Relaxed structures: P-3m1 SrMg2Sb2(0001) on Imm2 SrSi6N8(010)

2 cells of SrMg2Sb2(0001) on 1 of SrSi6N8(010), with [11-20] along [001]; the film is strained by +2.0% and −3.7% in the plane and +0.7% along its normal. The learned potential PET-MAD placed the film on the substrate, for up to three pairs of terminations. DFT then relaxed up to 6 Å on each side of the interface, with the rest of the substrate held and the rest of the film rigid, and the same atoms of each slab alone.

The interface (12 Mg, 32 N, 12 Sb, 24 Si and 10 Sr atoms), relaxed in r2SCAN+rVV10:
90
Lattice="4.8067 0 0 0 7.8632 0 0 0 56" pbc="T T F"
N 2.942 1.517 7.597
N 2.941 6.347 7.595
N 0.566 0.003 7.681
Si 2.269 0.001 8.065
Si 4.491 1.415 8.098
Si 4.492 6.452 8.095
Sr 2.422 3.936 9.233
N 0.28 2.337 9.329
N 0.281 5.532 9.326
Si 2.309 0 10.474
Si 4.748 1.608 10.839
Si 4.749 6.256 10.838
N 0.639 0 11.01
N 3.047 1.431 11.152
N 3.048 6.43 11.152
N 0.65 2.502 12.133
N 0.65 5.361 12.132
N 3.057 3.931 12.255
Si 2.355 2.335 12.473
Si 2.356 5.527 12.473
Si 4.715 3.932 12.779
Sr 0 0 13.957
N 2.671 1.637 13.957
N 2.671 6.226 13.957
Si 4.715 3.932 15.134
Si 2.349 2.332 15.444
Si 2.349 5.532 15.444
N 3.054 3.932 15.658
N 0.646 2.5 15.786
N 0.646 5.363 15.786
N 3.05 1.431 16.762
N 3.05 6.432 16.762
N 0.65 0 16.889
Si 4.753 1.6 17.104
Si 4.753 6.263 17.104
Si 2.312 0 17.413
N 0.268 2.294 18.591
Sr 2.403 3.932 18.591
N 0.268 5.569 18.591
Si 2.312 0 19.768
Si 4.753 1.596 20.076
Si 4.76 6.269 20.078
N 0.653 0.002 20.288
N 3.052 1.422 20.429
N 3.055 6.434 20.421
N 0.643 2.5 21.388
N 0.658 5.367 21.39
N 3.044 3.92 21.486
Si 2.34 2.325 21.735
Si 2.36 5.522 21.724
Si 4.703 3.935 22.018
N 2.643 1.629 23.238
N 2.768 6.169 23.229
Sr 4.761 0.035 23.31
Si 4.709 3.951 24.336
Si 2.259 5.451 24.64
Si 2.183 2.306 24.7
N 0.606 5.427 24.921
N 0.542 2.494 24.994
N 3.058 3.893 24.992
Sb 2.712 0.103 26.625
Mg 4.196 2.691 26.714
Mg 0.328 6.252 26.75
Sb 1.118 4.043 28.365
Sr 1.18 1.296 29.969
Sr 3.487 5.131 30.144
Sb 3.51 2.533 32.081
Sb 1.106 6.465 32.081
Mg 1.106 3.805 32.994
Mg 3.509 7.736 32.994
Mg 3.511 2.568 34.985
Mg 1.107 6.499 34.985
Sb 1.105 3.841 35.898
Sb 3.508 7.773 35.898
Sr 1.106 1.22 37.93
Sr 3.509 5.151 37.93
Sb 3.51 2.533 39.961
Sb 1.106 6.465 39.961
Mg 1.106 3.805 40.874
Mg 3.509 7.736 40.874
Mg 3.511 2.568 42.865
Mg 1.107 6.499 42.865
Sb 1.105 3.841 43.778
Sb 3.508 7.773 43.778
Sr 1.108 1.192 45.787
Sr 3.511 5.124 45.787
Sb 3.506 2.508 47.911
Sb 1.103 6.439 47.911
Mg 1.101 3.772 48.492
Mg 3.504 7.704 48.492

The strained slab of P-3m1 SrMg2Sb2(0001) alone (12 Mg, 12 Sb and 6 Sr atoms), relaxed in r2SCAN+rVV10:
30
Lattice="4.8067 0 0 0 7.8632 0 0 0 34.56" pbc="T T F"
Mg 3.487 2.591 6.716
Mg 1.078 6.523 6.718
Sb 1.084 3.852 7.303
Sb 3.483 7.785 7.308
Sr 1.085 1.236 9.426
Sr 3.485 5.165 9.427
Sb 3.486 2.517 11.433
Sb 1.083 6.448 11.433
Mg 1.082 3.788 12.346
Mg 3.486 7.72 12.346
Mg 3.487 2.551 14.337
Mg 1.084 6.483 14.337
Sb 1.081 3.825 15.25
Sb 3.485 7.756 15.25
Sr 1.083 1.203 17.282
Sr 3.486 5.135 17.282
Sb 3.486 2.517 19.313
Sb 1.083 6.448 19.313
Mg 1.082 3.788 20.226
Mg 3.486 7.72 20.226
Mg 3.487 2.551 22.217
Mg 1.084 6.483 22.217
Sb 1.081 3.825 23.13
Sb 3.485 7.756 23.13
Sr 1.084 1.176 25.138
Sr 3.487 5.108 25.138
Sb 3.483 2.491 27.263
Sb 1.079 6.423 27.263
Mg 1.077 3.756 27.844
Mg 3.481 7.687 27.844
